Relaxed structures from a DFT study of Al-Mo divacancy in Al5Mo (R-3c)

They can include metastable forms and reference structures, such as a clean host or a free molecule. Learned potentials proposed many of the starting structures, and made any amorphous part.

A periodic cell (Al159Mo31), relaxed in r2SCAN:
190
Lattice="9.8071 5.6621 8.7374 -9.8071 5.6621 8.7374 0 -11.3243 8.7374" pbc="T T T"
Al -1.575 0.012 2.188
Al 0.001 -2.822 4.307
Al 2.472 1.392 4.299
Al -2.51 1.453 4.286
Mo -2.451 -1.395 4.369
Mo 2.452 -1.416 4.368
Al -0.014 -0.018 4.435
Al 1.599 -2.773 6.549
Al 1.644 0.052 6.536
Al -5.713 1.501 6.513
Al -0.848 1.537 6.505
Al -3.279 2.77 6.53
Al 1.566 2.783 6.522
Al -5.589 4.206 6.497
Al -0.757 4.228 6.528
Al -0.767 -4.263 6.559
Al -3.286 -2.786 6.557
Al -0.86 -1.466 6.564
Al 4.046 -1.451 6.556
Al -3.247 0.03 6.556
Al 4.059 1.465 6.561
Al 4.154 4.241 6.556
Al -0.024 -8.495 8.745
Al -2.439 -4.278 8.681
Al 2.423 -4.252 8.664
Mo 0 -2.84 8.728
Mo 4.895 -2.835 8.742
Al -4.906 0 8.675
Al -0.016 0.011 8.666
Al 4.903 -0.002 8.679
Mo -7.351 1.401 8.748
Mo 2.46 1.416 8.749
Mo 7.361 1.423 8.745
Al -4.88 2.83 8.727
Al -0.007 2.838 8.739
Al -7.327 4.242 8.654
Al -2.444 4.233 8.703
Al 2.457 4.245 8.669
Al 7.379 4.271 8.66
Mo 4.91 5.645 8.717
Mo -4.904 5.659 8.743
Al -0.023 -5.688 8.829
Al -2.459 -1.416 8.803
Al 2.435 -1.406 8.796
Mo -2.443 1.406 8.75
Al 4.91 2.832 8.802
Mo 0.001 5.668 8.753
Al 3.233 -8.454 10.935
Al 3.204 -5.666 10.903
Al -4.043 -4.176 10.902
Al 0.794 -4.231 10.927
Al -6.498 -2.898 10.924
Al -1.604 -2.89 10.903
Al 3.267 -2.883 10.918
Al -4.123 -1.407 10.916
Al 0.759 -1.417 10.912
Al 5.662 -1.426 10.925
Al -6.505 0.036 10.926
Al -1.612 0.037 10.916
Al 3.288 0.04 10.926
Al 8.203 0.047 10.926
Al -8.958 1.374 10.925
Al -4.066 1.38 10.913
Al 0.831 1.378 10.909
Al 5.749 1.369 10.923
Al -6.564 2.824 10.91
Al -1.668 2.828 10.921
Al 3.227 2.838 10.922
Al 8.146 2.854 10.923
Al -8.947 4.292 10.9
Al -4.055 4.266 10.912
Al 0.847 4.279 10.915
Al 5.761 4.287 10.906
Al -6.506 5.596 10.912
Al -1.62 5.61 10.923
Al 3.304 5.643 10.922
Al -4.151 7.072 10.924
Al 5.608 7.061 10.916
Al 0.71 -9.882 10.95
Al -1.614 -8.429 10.997
Al -4.01 -7.217 10.993
Al 0.832 -7.165 10.954
Al -1.736 -5.763 10.997
Al -4.762 -5.681 13.02
Al 4.895 -5.672 13.039
Al -7.348 -1.431 13.042
Al -2.451 -1.408 13.034
Al 2.444 -1.431 13.042
Al 7.359 -1.427 13.038
Al -4.904 2.829 13.043
Al 0.006 2.827 13.04
Al 4.91 2.83 13.044
Al -2.45 7.071 13.044
Al 2.428 7.057 13.034
Al -0.105 -5.697 13.057
Mo -7.325 -4.274 13.1
Mo 2.424 -4.273 13.095
Mo -2.448 -4.135 13.09
Mo -9.803 -0.003 13.101
Mo -4.904 0.004 13.112
Mo 0.002 0 13.108
Mo 4.904 -0.006 13.099
Mo -2.45 4.245 13.12
Mo 2.455 4.238 13.109
Mo -4.901 8.486 13.104
Mo 0.003 8.483 13.1
Mo -2.429 -7.192 13.237
Al 2.472 -7.082 13.175
Al -4.888 -2.839 13.165
Al -0.013 -2.841 13.161
Al 4.89 -2.845 13.17
Al -7.355 1.415 13.17
Al -2.451 1.413 13.166
Al 2.456 1.411 13.167
Al 7.363 1.422 13.172
Al 4.89 5.631 13.174
Al -4.902 5.655 13.168
Al 0.005 5.654 13.169
Al -3.267 -5.682 15.249
Al 1.576 -5.667 15.277
Al -8.191 -5.616 15.293
Al 6.522 -5.619 15.287
Al -5.721 -4.32 15.287
Al -0.85 -4.282 15.304
Al 4.045 -4.297 15.289
Al 8.964 -4.279 15.305
Al -8.13 -2.852 15.296
Al 1.675 -2.853 15.281
Al -3.237 -2.85 15.29
Al 6.569 -2.846 15.283
Al -5.748 -1.389 15.283
Al -0.846 -1.389 15.282
Al 4.076 -1.393 15.297
Al 8.979 -1.398 15.287
Al -8.203 -0.054 15.288
Al 1.614 -0.058 15.283
Al -3.298 -0.047 15.288
Al 6.521 -0.045 15.276
Al -5.679 1.411 15.295
Al -0.762 1.41 15.291
Al 4.148 1.396 15.294
Al -3.303 2.872 15.293
Al 1.62 2.855 15.296
Al -0.836 4.195 15.296
Al 4.062 4.179 15.304
Al -3.212 5.666 15.295
Al 1.703 5.653 15.302
Al -0.821 7.124 15.292
Al 1.681 8.448 15.269
Al -3.282 8.455 15.29
Al -0.743 9.902 15.279
Al -4.928 -2.847 17.409
Al 0.001 -2.838 17.407
Mo 7.351 -1.418 17.412
Al -2.451 1.407 17.41
Al 2.48 1.378 17.414
Al 0.008 5.658 17.418
Al -7.374 -4.254 17.539
Al -2.469 -4.278 17.534
Al 2.457 -4.248 17.527
Al 4.913 -2.833 17.466
Mo -7.353 -1.415 17.457
Mo -2.455 -1.431 17.47
Mo 2.444 -1.429 17.453
Al -4.911 -0.009 17.532
Al 0.004 -0.011 17.532
Mo 0.011 2.821 17.48
Mo 4.907 2.812 17.476
Al -2.45 4.242 17.542
Al 2.464 4.228 17.549
Al 0.026 8.494 17.527
Mo 0.012 11.306 17.451
Al 7.353 -4.224 17.556
Al 4.935 -0.038 17.558
Al 0.854 -1.473 19.648
Al 0.748 -4.249 19.651
Al -1.62 -2.804 19.655
Al 3.339 -2.777 19.682
Al -4.078 -1.473 19.654
Al 3.289 -0.074 19.683
Al -1.684 -0.017 19.657
Al 0.873 1.431 19.659
Al -4.064 1.451 19.655
Al -1.596 2.773 19.66
Al 0.773 4.24 19.662
Al 0.012 -0.01 21.78
Mo -2.45 1.402 21.832
Al -2.45 -1.421 21.903
Al 2.453 -1.412 21.911
Al 0.012 2.811 21.909

A periodic cell (Al159Mo31), relaxed in r2SCAN:
190
Lattice="9.8071 5.6621 8.7374 -9.8071 5.6621 8.7374 0 -11.3243 8.7374" pbc="T T T"
Al -1.577 -0.062 2.178
Al 0.77 1.403 2.181
Al 0.005 -2.825 4.311
Al -2.424 1.388 4.292
Al 2.45 1.412 4.314
Mo -2.372 -1.435 4.363
Al 0.022 -0.013 4.433
Al -4.897 2.829 4.365
Mo 0.057 2.766 4.364
Al -3.292 -2.746 6.536
Al -3.289 0.047 6.46
Al -3.261 2.783 6.535
Al -0.834 -7.037 6.56
Al 1.611 -5.714 6.563
Al -0.764 -4.239 6.552
Al 1.615 -2.786 6.56
Al 4.071 -1.46 6.565
Al -0.838 -1.435 6.562
Al 1.689 0.006 6.562
Al -0.847 1.452 6.551
Al 4.068 1.465 6.562
Al 1.603 2.799 6.563
Al -5.641 4.239 6.589
Al 4.138 4.243 6.559
Al -0.004 -8.498 8.687
Mo -2.444 -7.07 8.738
Mo 2.452 -7.083 8.746
Al 2.449 -4.251 8.683
Al -2.44 -4.229 8.662
Mo 0.008 -2.83 8.738
Al -4.894 -0.004 8.656
Al 0.009 0.008 8.676
Al 4.915 0.009 8.682
Mo 2.463 1.423 8.744
Al -7.342 4.242 8.698
Al -2.453 4.239 8.653
Al 7.369 4.243 8.679
Al 2.459 4.258 8.675
Mo -9.791 5.653 8.735
Mo -0.009 5.651 8.722
Mo 4.917 5.659 8.74
Al -0.014 -5.66 8.823
Al -2.461 -1.384 8.781
Al 2.462 -1.413 8.807
Mo -7.359 1.405 8.765
Mo -2.441 1.408 8.752
Al -4.888 2.813 8.758
Al -0.014 2.845 8.788
Al 4.924 2.848 8.826
Mo -4.902 5.669 8.758
Al 3.292 -8.455 10.935
Al 0.832 -7.137 10.935
Al 3.212 -5.671 10.929
Al -4.042 -4.171 10.892
Al 0.827 -4.213 10.937
Al -6.498 -2.892 10.915
Al -1.605 -2.857 10.908
Al 3.295 -2.884 10.925
Al -4.124 -1.406 10.911
Al 0.772 -1.413 10.921
Al 5.671 -1.411 10.925
Al -6.503 0.036 10.926
Al -1.606 0.038 10.922
Al 3.301 0.056 10.927
Al -8.957 1.371 10.935
Al -4.061 1.375 10.92
Al 0.845 1.386 10.919
Al 5.757 1.391 10.935
Al -6.566 2.829 10.925
Al -1.675 2.824 10.922
Al 8.139 2.827 10.92
Al 3.224 2.851 10.929
Al -8.946 4.274 10.922
Al -4.057 4.273 10.918
Al 0.843 4.29 10.906
Al -6.506 5.617 10.934
Al -1.617 5.605 10.906
Al -4.127 7.073 10.93
Al 0.764 7.059 10.904
Al -1.646 -8.422 10.989
Al -1.718 -5.687 10.974
Al 5.747 4.345 10.986
Al 3.343 5.639 10.974
Al -0.08 -5.719 13.034
Al 4.907 -5.668 13.046
Al -4.827 -5.635 13.023
Al -7.343 -1.426 13.044
Al -2.452 -1.424 13.041
Al 2.454 -1.417 13.042
Al 7.362 -1.417 13.046
Al -4.894 2.828 13.048
Al 0.01 2.835 13.042
Al 4.911 2.921 13.032
Al -2.433 7.069 13.046
Mo -7.318 -4.285 13.109
Mo 2.446 -4.258 13.105
Mo -2.462 -4.174 13.094
Mo -9.797 -0.013 13.113
Mo -4.901 -0.005 13.113
Mo 0.005 -0.003 13.104
Mo 4.912 0.012 13.104
Mo -7.34 4.239 13.12
Mo -2.444 4.248 13.111
Mo 2.382 4.22 13.098
Al 2.465 7.002 13.056
Mo -4.887 8.491 13.114
Mo 0.053 8.482 13.104
Al 2.445 -7.085 13.175
Al -4.892 -2.826 13.164
Al -0.004 -2.844 13.17
Al 4.906 -2.833 13.173
Al -7.35 1.411 13.177
Al -2.444 1.411 13.169
Al 2.46 1.424 13.168
Al 7.359 1.428 13.173
Al -4.896 5.659 13.177
Al 0.004 5.651 13.164
Al -0.852 -7.093 15.192
Al -3.277 -5.725 15.197
Al 4.114 4.281 15.188
Al -8.184 -5.608 15.315
Al 1.578 -5.634 15.278
Al 6.524 -5.621 15.298
Al -5.713 -4.299 15.299
Al -0.869 -4.325 15.27
Al 4.055 -4.291 15.294
Al 8.969 -4.296 15.301
Al -3.228 -2.851 15.296
Al -8.111 -2.842 15.296
Al 1.682 -2.842 15.283
Al 6.588 -2.836 15.299
Al -5.74 -1.377 15.299
Al -0.84 -1.386 15.285
Al 4.069 -1.364 15.287
Al -3.286 -0.051 15.292
Al 1.615 -0.047 15.282
Al 6.522 -0.031 15.289
Al -5.665 1.413 15.298
Al -0.756 1.413 15.288
Al 4.152 1.451 15.273
Al -3.285 2.872 15.294
Al 1.635 2.866 15.296
Al -0.826 4.2 15.294
Al 1.697 5.639 15.303
Al -3.205 5.662 15.296
Al -0.81 7.115 15.294
Al 4.067 7.076 15.285
Al -3.281 8.445 15.299
Al 1.68 8.436 15.296
Al -0.735 9.893 15.294
Al -0.009 -2.854 17.39
Al -4.902 -2.834 17.422
Al 4.905 -2.831 17.428
Al -2.443 1.41 17.415
Al 2.468 1.403 17.404
Al 0.011 5.655 17.42
Al -2.465 -4.281 17.518
Al 2.449 -4.273 17.532
Mo -2.447 -1.424 17.477
Mo 2.445 -1.421 17.451
Al -4.9 -0.003 17.546
Al 0.004 -0.005 17.526
Al 4.91 0.019 17.517
Mo -4.893 2.827 17.481
Mo 0.012 2.823 17.479
Mo 4.906 2.847 17.457
Al -2.441 4.243 17.543
Al 2.488 4.243 17.529
Mo -2.438 7.074 17.478
Al 0.024 8.486 17.542
Al -7.344 -4.249 17.552
Al 7.376 -4.24 17.552
Al 5.695 -4.236 19.638
Al 3.287 -2.807 19.622
Al 0.835 -1.47 19.634
Al 5.733 -1.432 19.619
Al -1.603 -2.807 19.655
Al -4.052 -1.466 19.666
Al -1.678 -0.007 19.659
Al 3.254 -0.044 19.653
Al 0.869 1.442 19.658
Al -4.052 1.461 19.666
Al -1.591 2.782 19.665
Al 0.786 4.242 19.657
Al -1.601 5.704 19.665
Al 0.013 -0.006 21.782
Mo -2.436 1.406 21.848
Al -2.433 -1.424 21.913
Al 2.427 -1.394 21.91
Al 0.015 2.82 21.911
